Relaxed surfaces of YAgZnAs2 (P3m1)

Miller indices refer to the conventional cell with roughly a = 4.2 Å, c = 6.8 Å. A slab's termination, or an adsorbate's site, needn't be the most stable one. Unless it was free, the lattice is the bulk crystal's, which may come from another functional.

A (01-11) slab (5 Ag, 10 As, 5 Y and 5 Zn atoms), relaxed in r2SCAN with the first 10 atoms held:
25
Lattice="4.2139 0 0 -2.1069 7.7767 0 0 0 30.0592" pbc="T T F"
Y 2.107 1.616 11.867
As 0 3.734 12.119
Zn 2.107 5.154 12.742
Ag 0 0.015 14.095
As 2.107 1.42 14.726
Y 0 3.328 15.089
As 2.107 5.447 15.341
Zn 0 6.867 15.964
Ag 2.107 1.727 17.318
As 0 3.132 17.949
As 0 5.976 7.904
Ag 2.107 4.562 8.309
Y 2.106 7.755 8.727
As 2.107 2.041 8.956
Zn 0 3.388 9.501
Ag -0.001 5.969 10.555
As 2.107 7.388 11.519
Y 2.108 5.051 18.269
As 0.002 7.142 18.505
Zn 0.001 0.822 19.146
Ag 0.001 3.776 20.462
Y 0 6.907 21.273
As 2.108 4.981 21.496
As 0.002 1.142 21.686
Zn 2.108 2.511 21.69

A (11-20) slab (6 Ag, 12 As, 6 Y and 6 Zn atoms), relaxed in r2SCAN:
30
Lattice="6.8673 0 0 0 7.2986 0 0 0 25.8346" pbc="T T F"
As 5.214 2.284 7.363
Ag 4.375 4.765 7.658
As 1.667 4.927 7.677
Y 6.846 7.281 7.933
Zn 2.81 2.722 8.089
Y 6.721 3.602 9.585
Ag 4.375 1.226 9.651
Zn 2.527 6.038 9.729
As 5.201 6.061 9.729
As 1.646 1.222 9.824
As 5.168 2.425 11.837
Zn 2.56 2.454 11.942
As 1.577 4.854 11.867
Ag 4.248 4.883 11.853
Y 6.709 7.298 11.941
Y 6.709 3.649 13.893
Zn 2.56 6.104 13.893
As 1.577 1.205 13.968
Ag 4.248 1.234 13.982
As 5.168 6.074 13.997
As 1.646 4.871 16.011
Zn 2.527 2.388 16.106
As 5.201 2.411 16.106
Ag 4.375 4.875 16.183
Y 6.721 7.251 16.25
Zn 2.81 6.371 17.746
Y 6.846 3.631 17.901
Ag 4.375 1.115 18.177
As 1.667 1.277 18.158
As 5.214 5.933 18.472

A (0001) slab (2 Ag, 4 As, 2 Y and 2 Zn atoms), relaxed in r2SCAN with the first 4 atoms held:
10
Lattice="4.2139 0 0 -2.1069 3.6493 0 0 0 27.3409" pbc="T T F"
As 0 2.433 11.862
Zn 2.107 1.216 12.824
Ag 0 2.433 14.517
As 2.107 1.216 15.462
Ag 0 2.433 7.881
As 2.107 1.216 8.543
Y 0 0 10.036
Y 0 0 16.915
As 0 2.433 18.945
Zn 2.107 1.216 19.185

A (01-12) slab (6 Ag, 12 As, 6 Y and 6 Zn atoms), relaxed in r2SCAN with the first 10 atoms held:
30
Lattice="4.2139 0 0 0 10.0215 0 0 0 28.5163" pbc="T T F"
As 2.107 7.328 12.651
Zn 0 8.872 12.785
Y 0 5.241 13.094
Ag 0 1.783 13.218
As 2.107 3.316 13.364
As 0 9.985 15.152
Zn 2.107 1.509 15.285
Y 2.107 7.898 15.595
Ag 2.107 4.441 15.719
As 0 5.974 15.865
As 2.107 2.125 7.644
As 2.107 8.086 7.949
Y 0 0.006 8.138
Zn 0 3.249 8.179
Ag 0 6.809 8.634
As 0 4.705 10.188
Zn 2.107 6.218 10.24
Ag 2.107 8.95 10.463
Y 2.107 2.519 10.612
As 0 0.56 10.894
As 2.107 2.596 17.608
Zn 0 4.159 17.793
Ag 0 7.169 18.129
Y 0 0.559 18.198
As 2.107 8.655 18.494
Zn 2.107 6.493 19.733
As 0 5.247 20.149
Y 2.107 3.163 20.387
Ag 2.107 0.031 20.666
As 0 1.443 21.003
